Relaxed structures from a DFT study of Ti at the Σ5 (210)[001] symmetric tilt grain boundary in fcc Rh

They can include metastable forms and reference structures, such as a clean host or a free molecule. Learned potentials proposed many of the starting structures, and made any amorphous part.

A slab (Rh149Ti, net moment 7.2 μB), relaxed in r2SCAN with the first 25 atoms held:
150
Lattice="9.5015 -4.2492 0 0 8.4984 0 0 0 37.74" pbc="T T F"
Rh 8.548 -3.457 17.471
Rh 2.847 0.792 17.471
Rh 6.647 0.792 17.471
Rh 0.946 5.041 17.471
Rh 4.747 5.041 17.471
Rh 6.647 -1.758 18.122
Rh 0.947 2.491 18.122
Rh 4.747 2.491 18.122
Rh 8.548 2.491 18.122
Rh 2.847 6.74 18.122
Rh 0.947 0.028 19.313
Rh 4.747 0.028 19.313
Rh 8.548 0.028 19.313
Rh 2.847 4.278 19.313
Rh 6.647 4.278 19.313
Rh 6.647 -1.56 20.485
Rh 0.947 2.688 20.485
Rh 4.747 2.688 20.485
Rh 8.548 2.688 20.485
Rh 2.847 6.938 20.485
Rh 8.548 -3.306 21.118
Rh 2.847 0.943 21.118
Rh 6.647 0.943 21.118
Rh 0.946 5.192 21.118
Rh 4.747 5.192 21.118
Rh 2.845 -0.076 6.494
Rh 6.646 -0.076 6.494
Rh 0.945 4.174 6.494
Rh 4.746 4.174 6.494
Rh 8.546 4.174 6.494
Rh 6.646 -2.635 7.256
Rh 0.945 1.614 7.256
Rh 4.746 1.614 7.256
Rh 8.546 1.614 7.256
Rh 2.845 5.863 7.256
Rh 4.745 -0.954 8.012
Rh 8.545 -0.954 8.012
Rh 2.845 3.295 8.012
Rh 6.645 3.295 8.012
Rh 0.944 7.544 8.012
Rh 8.546 -3.464 8.923
Rh 2.845 0.785 8.923
Rh 6.646 0.785 8.923
Rh 0.945 5.034 8.923
Rh 4.745 5.034 8.923
Rh 6.646 -1.754 9.775
Rh 0.945 2.495 9.775
Rh 4.745 2.495 9.775
Rh 8.546 2.495 9.775
Rh 2.845 6.744 9.775
Rh 0.945 -0.071 10.595
Rh 4.746 -0.071 10.595
Rh 8.547 -0.071 10.595
Rh 2.846 4.178 10.595
Rh 6.646 4.179 10.595
Rh 8.546 -2.624 11.459
Rh 2.845 1.626 11.459
Rh 6.646 1.625 11.459
Rh 0.945 5.875 11.459
Rh 4.746 5.875 11.459
Rh 2.846 -0.932 12.316
Rh 6.647 -0.932 12.316
Rh 0.946 3.318 12.316
Rh 4.747 3.318 12.316
Rh 8.547 3.318 12.316
Rh 0.946 0.76 13.127
Rh 4.746 0.76 13.127
Rh 8.547 0.76 13.127
Rh 2.846 5.009 13.127
Rh 6.647 5.01 13.127
Rh 4.747 -1.781 14.018
Rh 8.547 -1.781 14.018
Rh 2.846 2.468 14.018
Rh 6.647 2.468 14.018
Rh 0.946 6.717 14.018
Rh 2.847 -0.083 14.872
Rh 6.648 -0.083 14.872
Rh 0.947 4.167 14.872
Rh 4.747 4.167 14.872
Rh 8.548 4.167 14.872
Rh 6.647 -2.648 15.671
Rh 0.946 1.601 15.671
Rh 4.747 1.601 15.671
Rh 8.547 1.601 15.671
Rh 2.846 5.85 15.67
Rh 4.747 -0.913 16.567
Rh 8.548 -0.912 16.567
Rh 2.847 3.336 16.567
Rh 6.648 3.337 16.567
Rh 0.947 7.586 16.567
Rh 4.747 -0.756 22.038
Rh 8.55 -0.756 22.038
Rh 2.847 3.494 22.037
Rh 6.646 3.493 22.038
Rh 0.946 7.743 22.038
Rh 6.648 -2.473 22.909
Rh 0.942 1.776 22.911
Rh 4.752 1.776 22.91
Rh 8.547 1.776 22.909
Rh 2.847 6.026 22.912
Rh 2.847 0.095 23.713
Rh 6.648 0.089 23.71
Rh 0.944 4.341 23.715
Rh 4.75 4.341 23.715
Rh 8.547 4.337 23.711
Rh 4.746 -1.616 24.598
Rh 8.55 -1.62 24.601
Rh 2.846 2.642 24.572
Rh 6.644 2.63 24.6
Rh 0.947 6.883 24.598
Rh 0.952 0.938 25.459
Rh 4.742 0.938 25.459
Rh 8.547 0.938 25.456
Rh 2.846 5.182 25.459
Rh 6.648 5.187 25.455
Rh 2.846 -0.751 26.275
Rh 6.659 -0.759 26.259
Rh 0.944 3.494 26.279
Rh 4.747 3.494 26.278
Rh 8.535 3.49 26.259
Rh 8.554 -2.447 27.146
Rh 6.639 1.802 27.146
Rh 0.948 6.047 27.145
Rh 4.744 6.047 27.145
Rh 2.846 1.791 27.157
Rh 0.954 0.109 27.979
Rh 4.738 0.109 27.978
Rh 8.531 0.125 27.981
Rh 2.846 4.339 27.977
Rh 6.662 4.374 27.98
Rh 6.647 -1.597 28.811
Rh 0.964 2.646 28.833
Rh 4.728 2.646 28.833
Rh 8.545 2.652 28.812
Rh 2.846 6.926 28.82
Rh 8.586 -3.338 29.738
Rh 6.606 0.911 29.738
Rh 0.945 5.173 29.729
Rh 4.746 5.173 29.729
Ti 2.845 0.938 29.767
Rh 4.753 -0.764 30.49
Rh 8.539 -0.77 30.479
Rh 2.846 3.542 30.5
Rh 6.655 3.479 30.479
Rh 0.939 7.735 30.491
Rh 6.677 -2.5 31.233
Rh 8.518 1.748 31.233
Rh 1.05 1.752 31.256
Rh 4.642 1.752 31.256
Rh 2.846 6.122 31.258

A slab (Rh149Ti, net moment 4.9 μB), relaxed in r2SCAN with the first 25 atoms held:
150
Lattice="9.5015 -4.2492 0 0 8.4984 0 0 0 37.74" pbc="T T F"
Rh 8.548 -3.457 17.471
Rh 2.847 0.792 17.471
Rh 6.647 0.792 17.471
Rh 0.946 5.041 17.471
Rh 4.747 5.041 17.471
Rh 6.647 -1.758 18.122
Rh 0.947 2.491 18.122
Rh 4.747 2.491 18.122
Rh 8.548 2.491 18.122
Rh 2.847 6.74 18.122
Rh 0.947 0.028 19.313
Rh 4.747 0.028 19.313
Rh 8.548 0.028 19.313
Rh 2.847 4.278 19.313
Rh 6.647 4.278 19.313
Rh 6.647 -1.56 20.485
Rh 0.947 2.688 20.485
Rh 4.747 2.688 20.485
Rh 8.548 2.688 20.485
Rh 2.847 6.938 20.485
Rh 8.548 -3.306 21.118
Rh 2.847 0.943 21.118
Rh 6.647 0.943 21.118
Rh 0.946 5.192 21.118
Rh 4.747 5.192 21.118
Rh 2.846 -0.076 6.494
Rh 6.646 -0.076 6.494
Rh 0.945 4.174 6.494
Rh 4.746 4.174 6.494
Rh 8.546 4.174 6.494
Rh 6.646 -2.636 7.256
Rh 0.945 1.614 7.256
Rh 4.746 1.614 7.256
Rh 8.546 1.614 7.256
Rh 2.845 5.863 7.256
Rh 4.745 -0.954 8.012
Rh 8.545 -0.954 8.012
Rh 2.845 3.295 8.012
Rh 6.645 3.295 8.012
Rh 0.944 7.544 8.012
Rh 8.546 -3.464 8.923
Rh 2.845 0.785 8.923
Rh 6.646 0.785 8.923
Rh 0.945 5.034 8.923
Rh 4.745 5.034 8.923
Rh 6.646 -1.754 9.776
Rh 0.945 2.495 9.776
Rh 4.746 2.495 9.776
Rh 8.546 2.495 9.775
Rh 2.845 6.744 9.776
Rh 0.945 -0.071 10.595
Rh 4.746 -0.071 10.595
Rh 8.547 -0.071 10.595
Rh 2.846 4.178 10.595
Rh 6.646 4.179 10.595
Rh 8.546 -2.624 11.459
Rh 2.846 1.626 11.459
Rh 6.646 1.626 11.459
Rh 0.945 5.875 11.459
Rh 4.746 5.875 11.459
Rh 2.846 -0.932 12.316
Rh 6.647 -0.931 12.316
Rh 0.946 3.318 12.316
Rh 4.747 3.318 12.316
Rh 8.547 3.318 12.316
Rh 0.946 0.76 13.127
Rh 4.746 0.76 13.127
Rh 8.547 0.76 13.127
Rh 2.846 5.009 13.127
Rh 6.647 5.01 13.127
Rh 4.747 -1.781 14.018
Rh 8.547 -1.781 14.018
Rh 2.846 2.468 14.018
Rh 6.647 2.468 14.017
Rh 0.946 6.717 14.018
Rh 2.847 -0.083 14.872
Rh 6.648 -0.083 14.872
Rh 0.947 4.167 14.872
Rh 4.748 4.167 14.872
Rh 8.548 4.167 14.872
Rh 6.647 -2.648 15.671
Rh 0.946 1.601 15.671
Rh 4.747 1.601 15.67
Rh 8.547 1.601 15.67
Rh 2.846 5.85 15.67
Rh 4.747 -0.913 16.567
Rh 8.548 -0.913 16.567
Rh 2.848 3.337 16.567
Rh 6.648 3.336 16.567
Rh 0.947 7.586 16.567
Rh 4.747 -0.756 22.037
Rh 8.548 -0.757 22.034
Rh 2.847 3.493 22.037
Rh 6.648 3.495 22.035
Rh 0.947 7.744 22.035
Rh 6.648 -2.472 22.91
Rh 0.947 1.778 22.91
Rh 4.749 1.776 22.91
Rh 8.548 1.776 22.909
Rh 2.846 6.026 22.91
Rh 2.848 0.091 23.709
Rh 6.646 0.091 23.715
Rh 0.949 4.34 23.716
Rh 4.747 4.34 23.709
Rh 8.548 4.341 23.714
Rh 4.75 -1.618 24.59
Rh 8.548 -1.612 24.598
Rh 2.843 2.632 24.59
Rh 6.646 2.633 24.593
Rh 0.947 6.883 24.593
Rh 8.548 0.944 25.433
Rh 0.945 0.94 25.456
Rh 4.75 0.934 25.459
Rh 2.845 5.183 25.458
Rh 6.649 5.189 25.456
Rh 2.845 -0.753 26.265
Rh 6.65 -0.751 26.282
Rh 0.942 3.498 26.282
Rh 4.748 3.496 26.265
Rh 8.547 3.492 26.274
Rh 8.547 -2.445 27.146
Rh 2.86 1.794 27.122
Rh 6.646 1.796 27.143
Rh 0.947 6.046 27.143
Rh 4.733 6.042 27.122
Rh 0.949 0.111 27.977
Rh 4.749 0.109 27.981
Rh 8.547 0.101 28.017
Rh 2.843 4.358 27.981
Rh 6.643 4.36 27.977
Rh 6.66 -1.592 28.83
Rh 8.547 2.625 28.828
Rh 0.933 2.657 28.83
Rh 4.723 2.673 28.812
Rh 2.869 6.922 28.811
Rh 8.547 -3.361 29.682
Rh 2.834 0.934 29.729
Rh 6.648 0.918 29.726
Rh 0.943 5.166 29.726
Rh 4.757 5.183 29.729
Rh 4.763 -0.761 30.493
Rh 2.83 3.489 30.493
Rh 6.636 3.482 30.472
Rh 0.957 7.732 30.472
Ti 8.547 -0.726 30.562
Rh 4.74 1.794 31.245
Rh 2.853 6.043 31.245
Rh 6.733 -2.389 31.275
Rh 8.548 1.769 31.28
Rh 0.86 1.863 31.275
